Relaxed point defects in Ge2As2Te5 (P-3m1)

Each is one defect in a periodic cell, named by the atoms that it adds and removes. Nearby atoms may have rearranged, and its site needn't be the most stable one. Unless it was free, the lattice is the bulk crystal's, which may come from another functional.

As in place of one Te atom (As15Ge14Te34, charge -1), relaxed in r2SCAN+rVV10:
63
Lattice="8.2348 7.1315 0 -2.0587 10.6973 0 0 0 16.7311" pbc="T T T"
Ge -0.005 2.358 1.763
Ge 2.07 5.904 1.781
Ge 6.143 5.895 1.839
Ge -0.024 9.474 1.781
Ge 4.127 9.504 1.782
Ge 2.101 13.042 1.844
Ge 6.164 13.086 1.838
Te 0.022 4.74 3.468
Te 4.152 4.745 3.454
Te 2.073 8.3 3.472
Te 6.189 8.311 3.476
Te 0.016 11.865 3.465
Te 4.127 11.885 3.459
Te 6.185 15.424 3.451
As 2.076 10.665 5.345
As 1.881 3.416 5.442
As 0.001 7.115 5.36
As 4.11 7.082 5.359
As 4.125 14.224 5.365
As 0 0.166 5.466
As 6.338 10.558 5.48
As 0.023 2.345 6.812
Te 2.069 5.896 6.873
Te 6.212 5.956 6.894
Te 0.04 9.535 6.89
Te 4.18 9.465 6.891
Te 2.07 13.022 6.87
Te 6.239 13.035 6.883
Te -0.011 4.765 9.826
Te 4.101 4.784 9.833
Te 2.049 8.354 9.835
Te 6.175 8.367 9.821
Te -0.04 11.937 9.823
Te 4.103 11.926 9.835
Te 6.16 15.491 9.832
As 0.008 0.016 11.384
As 2.055 3.588 11.385
As -0.008 7.14 11.383
As 4.12 7.166 11.371
As 2.048 10.718 11.367
As 6.172 10.709 11.388
As 4.103 14.281 11.406
Te -0.005 2.4 13.211
Te 2.057 5.973 13.215
Te 6.175 5.964 13.214
Te 0.006 9.531 13.203
Te 4.115 9.531 13.206
Te 2.067 13.101 13.212
Te 6.181 13.097 13.214
Ge 0.009 4.761 14.955
Ge 4.118 4.765 14.959
Ge 2.047 8.326 14.974
Ge 6.154 8.346 14.963
Ge -0.035 11.88 14.985
Ge 4.093 11.9 14.963
Ge 6.158 15.46 14.958
Te 2.066 3.576 16.698
Te 0.003 7.138 16.693
Te 4.122 7.144 16.697
Te -2.035 10.705 16.684
Te 2.062 10.705 16.696
Te 6.181 10.691 16.697
Te 4.127 14.276 16.694

Ge in place of one Te atom (As14Ge15Te34, charge -2), loosely relaxed in r2SCAN+rVV10:
63
Lattice="8.2348 7.1315 0 -2.0587 10.6973 0 0 0 16.7311" pbc="T T T"
Ge -0.02 2.341 1.776
Ge 2.026 5.863 1.805
Ge -0.037 9.509 1.804
Ge 4.166 9.496 1.798
Ge 6.116 5.92 1.86
Ge 2.087 13.009 1.87
Ge 6.189 13.093 1.864
Te 4.155 4.762 3.434
Te 4.123 11.884 3.445
Te 6.194 15.423 3.44
Te 0.025 4.737 3.454
Te 2.079 8.309 3.472
Te 6.196 8.315 3.457
Te 0.012 11.867 3.459
As -0.02 7.112 5.308
As 4.108 7.055 5.343
As 2.068 10.667 5.326
As 4.121 14.212 5.364
As 0.012 0.188 5.629
As 1.88 3.423 5.591
As 6.333 10.542 5.647
Te 2.082 5.886 6.861
Te 6.225 5.941 6.907
Te 0.033 9.524 6.88
Te 4.166 9.479 6.906
Te 2.076 13.044 6.873
Te 6.234 13.034 6.88
Ge 0.038 2.354 7.096
Te 0 4.787 9.79
Te 4.115 4.793 9.819
Te 2.047 8.346 9.821
Te 6.17 8.363 9.786
Te -0.029 11.94 9.773
Te 4.112 11.933 9.81
Te 6.165 15.49 9.813
As 2.026 10.72 11.328
As 2.046 3.592 11.371
As -0.008 7.124 11.376
As 4.134 7.168 11.352
As -2.045 10.693 11.369
As 6.163 10.696 11.372
As 4.097 14.276 11.408
Te 0.003 2.405 13.168
Te 2.055 5.974 13.184
Te 6.189 5.967 13.176
Te 0.01 9.542 13.166
Te 4.128 9.538 13.177
Te 2.068 13.108 13.177
Te 6.181 13.094 13.182
Ge 0.02 4.765 14.944
Ge 6.133 8.362 14.946
Ge 4.116 4.749 14.967
Ge 2.043 8.321 14.991
Ge -0.045 11.855 14.969
Ge 4.083 11.906 14.972
Ge 6.144 15.443 14.966
Te 2.066 3.585 16.67
Te 0.011 7.141 16.666
Te 4.129 7.156 16.664
Te -2.021 10.714 16.657
Te 2.059 10.719 16.668
Te 6.187 10.687 16.68
Te 4.13 14.28 16.658

As in place of one Ge atom (As33Ge31Te80, charge +1), relaxed in r2SCAN+rVV10:
144
Lattice="16.4695 0 0 8.2348 14.263 0 0 0 16.7311" pbc="T T T"
Te 8.232 -0.001 0.003
Te 16.465 0.021 0.032
Te 18.5 3.55 0.032
Te 6.167 3.56 0.005
Te 10.294 3.56 0.006
Te 14.419 3.555 0.025
Te 8.233 7.126 0.006
Te 12.354 7.127 0.004
Te 16.469 7.135 0.008
Te 20.581 7.128 0.006
Te 10.29 10.7 -0.001
Te 14.408 10.7 0.003
Te 18.527 10.698 0.002
Te 22.643 10.698 0
Te 12.346 14.261 0.004
Te 20.585 14.261 0.001
Ge 4.092 2.358 1.747
Ge 12.329 2.359 1.749
As 16.446 2.334 1.764
Ge 8.21 2.356 1.769
Ge 6.152 5.914 1.776
Ge 10.268 5.915 1.776
Ge 14.387 5.892 1.756
Ge 18.51 5.896 1.751
Ge 8.207 9.487 1.77
Ge 12.326 9.479 1.767
Ge 16.448 9.482 1.771
Ge 20.568 9.48 1.764
Ge 10.261 13.05 1.759
Ge 14.393 13.043 1.77
Ge 18.5 13.047 1.77
Ge 22.631 13.052 1.753
Te 14.421 1.205 3.445
Te 2.031 1.204 3.454
Te 6.164 1.2 3.479
Te 10.276 1.199 3.478
Te 16.457 4.738 3.453
Te 4.102 4.762 3.471
Te 8.221 4.761 3.471
Te 12.34 4.76 3.469
Te 6.16 8.329 3.47
Te 10.282 8.33 3.468
Te 14.399 8.333 3.479
Te 18.514 8.335 3.475
Te 8.219 11.892 3.469
Te 12.342 11.894 3.478
Te 16.454 11.899 3.465
Te 20.566 11.893 3.479
As 8.178 0 5.294
As 6.117 3.54 5.328
As 10.239 3.542 5.33
As 18.472 3.543 5.332
As 14.361 3.553 5.33
As 8.178 7.116 5.331
As 12.291 7.11 5.325
As 20.535 7.102 5.325
As 14.336 10.647 5.282
As 18.504 10.647 5.276
As 10.237 10.681 5.325
As 22.591 10.684 5.328
As 24.651 14.255 5.322
As 16.416 7.143 5.367
As 12.339 14.216 5.374
As 20.488 14.218 5.371
Te 4.101 2.388 6.875
Te 8.21 2.389 6.859
Te 12.33 2.389 6.87
Te 16.45 2.38 6.869
Te 14.388 5.95 6.871
Te 18.514 5.946 6.874
Te 6.157 5.959 6.866
Te 10.273 5.957 6.867
Te 8.213 9.517 6.863
Te 12.333 9.514 6.854
Te 16.447 9.507 6.856
Te 20.56 9.515 6.854
Te 10.275 13.079 6.867
Te 14.399 13.081 6.867
Te 18.502 13.08 6.871
Te 22.627 13.083 6.869
Te 2.073 1.177 9.86
Te 6.194 1.186 9.868
Te 10.307 1.182 9.867
Te 14.423 1.175 9.861
Te 4.131 4.744 9.869
Te 8.246 4.738 9.85
Te 12.366 4.738 9.869
Te 16.483 4.737 9.863
Te 6.179 8.311 9.851
Te 10.32 8.313 9.854
Te 14.423 8.304 9.87
Te 18.542 8.304 9.871
Te 8.248 11.878 9.872
Te 12.369 11.872 9.871
Te 16.487 11.869 9.877
Te 20.6 11.868 9.865
As 8.296 7.125 11.287
As 0.052 0.002 11.397
As 4.177 0.003 11.393
As 8.292 0.011 11.424
As 10.364 3.547 11.406
As 2.102 3.565 11.398
As 6.218 3.558 11.4
As 14.467 3.56 11.398
As 4.145 7.137 11.403
As 12.434 7.13 11.4
As 16.524 7.14 11.393
As 6.213 10.708 11.395
As 10.355 10.719 11.406
As 14.468 10.712 11.43
As 18.574 10.708 11.431
As 20.643 14.256 11.399
Te 4.128 2.366 13.263
Te 8.242 2.361 13.266
Te 12.359 2.364 13.26
Te 16.477 2.369 13.268
Te 6.181 5.93 13.278
Te 10.301 5.93 13.278
Te 14.417 5.931 13.266
Te 18.539 5.931 13.264
Te 8.244 9.507 13.283
Te 12.36 9.494 13.269
Te 16.479 9.495 13.261
Te 20.599 9.495 13.268
Te 10.304 13.062 13.261
Te 14.421 13.059 13.258
Te 18.535 13.059 13.259
Te 22.653 13.065 13.261
Ge 4.183 4.789 14.917
Ge 12.336 4.789 14.923
Ge 8.264 11.838 14.91
Ge 2.096 1.191 14.955
Ge 6.203 1.205 14.98
Ge 10.305 1.208 14.98
Ge 14.422 1.186 14.954
Ge 8.259 4.777 14.971
Ge 16.492 4.775 14.963
Ge 6.199 8.332 14.979
Ge 10.309 8.326 14.976
Ge 14.422 8.33 14.979
Ge 18.554 8.33 14.978
Ge 12.378 11.884 14.973
Ge 16.489 11.894 14.974
Ge 20.606 11.892 14.976

Te in place of one Ge atom (As32Ge31Te81, charge +2), relaxed in r2SCAN+rVV10:
144
Lattice="16.4695 0 0 8.2348 14.263 0 0 0 16.7311" pbc="T T T"
Te 6.14 3.667 -0.001
Te 10.251 3.669 0.002
Te 8.2 7.226 0.004
Te 12.317 7.23 0.003
Te 16.43 7.23 0.005
Te 20.543 7.229 0.008
Te 22.602 10.8 0.004
Ge 4.176 2.295 1.729
Te 16.5 2.26 1.722
Ge 12.364 9.408 1.749
Ge 20.615 9.42 1.74
Ge 8.254 2.287 1.752
Ge 12.316 2.276 1.763
Ge 10.287 5.846 1.816
Ge 14.399 5.846 1.809
Ge 6.179 5.852 1.802
Ge 18.539 5.874 1.815
Ge 8.259 9.409 1.765
Ge 16.469 9.407 1.785
Ge 10.304 12.995 1.783
Ge 14.417 12.986 1.774
Ge 18.509 12.978 1.784
Ge 22.618 12.984 1.813
Te 2.118 1.228 3.544
Te 14.288 1.234 3.538
Te 6.14 1.273 3.483
Te 10.247 1.269 3.485
Te 4.079 4.832 3.492
Te 8.193 4.83 3.491
Te 12.312 4.821 3.496
Te 16.432 4.863 3.519
Te 6.135 8.405 3.478
Te 10.261 8.406 3.473
Te 14.371 8.399 3.483
Te 18.484 8.402 3.486
Te 8.19 11.966 3.492
Te 12.315 11.967 3.49
Te 16.421 11.965 3.481
Te 20.529 11.96 3.503
As 4.159 6.998 5.316
As 8.231 6.989 5.335
As 12.315 6.977 5.346
As 8.23 14.113 5.337
As 6.152 3.411 5.37
As 10.271 3.403 5.374
As 14.39 3.478 5.444
As 16.475 7.061 5.379
As 14.384 10.536 5.357
As 6.169 10.571 5.371
As 10.267 10.566 5.372
As 18.525 10.554 5.365
As 12.367 14.079 5.356
As 16.45 14.099 5.364
As 20.55 14.085 5.368
As 2.05 3.497 5.451
Te 8.178 2.425 6.916
Te 12.3 2.443 6.936
Te 4.08 2.461 6.95
Te 16.427 2.458 6.948
Te 6.153 6.014 6.9
Te 10.237 6.01 6.903
Te 14.352 6.008 6.906
Te 18.503 6.015 6.903
Te 8.189 9.575 6.911
Te 12.307 9.566 6.908
Te 16.419 9.558 6.922
Te 20.536 9.564 6.908
Te 10.252 13.126 6.898
Te 14.395 13.107 6.932
Te 18.457 13.105 6.939
Te 22.606 13.124 6.899
Te 2.046 1.241 9.834
Te 6.166 1.242 9.82
Te 10.279 1.232 9.825
Te 14.407 1.239 9.828
Te 4.114 4.815 9.833
Te 8.223 4.808 9.803
Te 12.332 4.815 9.821
Te 16.464 4.807 9.826
Te 6.156 8.378 9.834
Te 10.296 8.383 9.828
Te 14.402 8.37 9.842
Te 8.226 11.933 9.842
Te 12.35 11.94 9.824
Te 16.469 11.919 9.849
Te 20.582 11.928 9.837
Te 18.517 8.367 9.854
As 10.382 3.462 11.338
As 8.342 7.047 11.308
As 12.472 14.165 11.35
As 2.135 3.461 11.367
As 6.273 3.462 11.356
As 14.517 3.459 11.372
As 4.205 7.032 11.383
As 12.455 7.039 11.356
As 16.582 7.026 11.377
As 6.249 10.599 11.384
As 10.413 10.615 11.381
As 14.523 10.581 11.415
As 18.63 10.584 11.427
As 8.33 14.146 11.388
As 16.599 14.137 11.394
As 20.71 14.147 11.367
Te 4.104 2.443 13.241
Te 12.321 2.449 13.24
Te 16.446 2.45 13.241
Te 14.395 13.138 13.25
Te 22.624 13.138 13.248
Te 8.212 2.447 13.251
Te 6.173 6.023 13.254
Te 10.259 6.02 13.256
Te 14.379 6.013 13.265
Te 18.514 6.01 13.266
Te 8.214 9.556 13.252
Te 12.334 9.575 13.261
Te 16.453 9.57 13.254
Te 20.573 9.569 13.269
Te 10.275 13.137 13.254
Te 18.511 13.137 13.251
Ge 2.134 1.127 14.922
Ge 6.229 1.115 14.947
Ge 14.395 1.122 14.913
Ge 4.241 4.695 14.874
Ge 8.295 4.683 14.931
Ge 12.349 4.702 14.861
Ge 16.494 4.696 14.913
Ge 8.318 11.773 14.913
Ge 12.421 11.809 14.947
Ge 16.518 11.815 14.946
Ge 10.318 1.12 14.966
Ge 10.334 8.249 14.976
Ge 14.441 8.238 14.986
Ge 18.559 8.232 14.991
Ge 6.227 8.251 14.984
Ge 20.622 11.794 14.982
Te 24.644 14.228 16.637
Te 4.07 0.1 16.721
Te 8.195 0.102 16.726
Te 12.309 0.101 16.72
Te 14.325 3.692 16.705
Te 18.541 3.71 16.69
Te 10.252 10.797 16.725
Te 14.372 10.806 16.727
Te 18.489 10.804 16.729

Ge in place of one As atom (As31Ge33Te80, charge -1), relaxed in r2SCAN+rVV10:
144
Lattice="16.4695 0 0 8.2348 14.263 0 0 0 16.7311" pbc="T T T"
Te 8.242 0.007 0.004
Te 4.12 7.127 -0.002
Te 12.358 7.128 0.001
Te 16.473 7.132 -0.002
Te 14.418 10.695 0
Te 18.529 10.696 0
Ge 14.384 5.9 1.748
Ge 18.496 5.905 1.737
Ge 12.296 9.495 1.748
Ge 16.438 9.477 1.736
Ge 20.571 9.493 1.745
Ge 14.361 13.041 1.742
Ge 18.518 13.041 1.747
Ge 4.062 2.342 1.83
Ge 8.21 2.307 1.796
Ge 12.35 2.323 1.821
Ge 16.43 2.328 1.793
Ge 10.285 5.938 1.808
Ge 6.128 5.952 1.823
Ge 8.193 9.544 1.837
Ge 10.228 13.076 1.826
Ge 22.632 13.071 1.805
Te 14.395 1.19 3.449
Te 2.047 1.189 3.455
Te 6.166 1.193 3.467
Te 10.278 1.193 3.47
Te 4.104 4.754 3.469
Te 8.22 4.762 3.493
Te 12.336 4.756 3.471
Te 16.457 4.753 3.469
Te 6.16 8.318 3.467
Te 10.28 8.319 3.469
Te 14.394 8.32 3.471
Te 18.51 8.32 3.472
Te 8.221 11.876 3.455
Te 12.337 11.887 3.468
Te 16.452 11.886 3.472
Te 20.574 11.889 3.476
As 6.102 3.527 5.33
As 10.224 3.522 5.331
As 8.16 7.074 5.331
As 12.269 7.097 5.326
As 16.377 7.133 5.278
As 20.507 7.122 5.348
As 14.345 10.657 5.299
As 18.422 10.656 5.291
As 16.4 14.217 5.346
Ge 16.418 0.002 5.38
As 14.36 3.568 5.393
As 18.436 3.585 5.396
As 10.242 10.679 5.407
As 22.552 10.704 5.418
As 12.277 14.208 5.377
As 20.523 14.197 5.383
Te 4.092 2.371 6.883
Te 8.212 2.37 6.875
Te 12.338 2.369 6.89
Te 16.446 2.429 6.922
Te 6.153 5.937 6.875
Te 10.265 5.935 6.873
Te 14.382 5.952 6.867
Te 18.505 5.952 6.872
Te 8.211 9.523 6.902
Te 12.335 9.498 6.877
Te 16.438 9.5 6.853
Te 20.547 9.497 6.881
Te 10.3 13.056 6.914
Te 14.394 13.067 6.87
Te 18.488 13.064 6.872
Te 22.582 13.053 6.914
Te 2.095 1.181 9.853
Te 6.221 1.179 9.868
Te 10.318 1.18 9.866
Te 14.437 1.185 9.851
Te 4.162 4.754 9.872
Te 8.275 4.752 9.869
Te 12.377 4.753 9.871
Te 16.504 4.776 9.869
Te 6.214 8.318 9.868
Te 10.331 8.309 9.869
Te 14.439 8.309 9.868
Te 18.566 8.31 9.866
Te 8.264 11.886 9.852
Te 12.406 11.864 9.873
Te 16.498 11.871 9.871
Te 20.594 11.865 9.864
As 0.068 0.002 11.355
As 4.233 0.02 11.401
As 8.303 0.04 11.442
As 12.378 0.021 11.378
As 2.162 3.589 11.397
As 6.282 3.605 11.438
As 14.458 3.597 11.39
As 4.202 7.136 11.435
As 8.321 7.131 11.442
As 12.416 7.133 11.441
As 16.535 7.114 11.396
As 6.24 10.679 11.385
As 10.397 10.683 11.392
As 14.484 10.708 11.41
As 18.593 10.705 11.393
As 10.346 3.605 11.452
Te 4.14 2.364 13.248
Te 8.262 2.363 13.243
Te 6.204 5.929 13.245
Te 10.319 5.929 13.242
Te 12.379 2.369 13.253
Te 16.492 2.372 13.265
Te 14.434 5.935 13.255
Te 18.555 5.935 13.254
Te 8.256 9.498 13.257
Te 12.369 9.497 13.259
Te 16.493 9.507 13.28
Te 20.614 9.501 13.259
Te 10.312 13.065 13.264
Te 14.432 13.068 13.257
Te 18.555 13.069 13.259
Te 22.668 13.07 13.267
Ge 2.088 1.201 14.934
Ge 14.454 1.194 14.936
Ge 14.449 8.331 14.941
Ge 18.568 8.325 14.947
Ge 8.259 11.92 14.936
Ge 16.502 11.88 14.937
Ge 6.196 1.221 15.017
Ge 10.33 1.217 14.992
Ge 12.366 4.745 15.008
Ge 16.503 4.733 14.968
Ge 4.162 4.75 14.998
Ge 6.229 8.348 14.989
Ge 10.301 8.352 15.017
Ge 12.359 11.919 14.977
Ge 20.636 11.913 14.963
Ge 8.259 4.78 15.075
Te 4.131 0.001 16.72
Te 12.35 -0.001 16.727
Te 2.069 3.569 16.72
Te 6.189 3.57 16.714
Te 10.301 3.572 16.715
Te 14.417 3.57 16.721
Te 8.24 7.122 16.717
Te 6.177 10.683 16.727
Te 10.302 10.686 16.723
Te 8.241 14.257 16.729
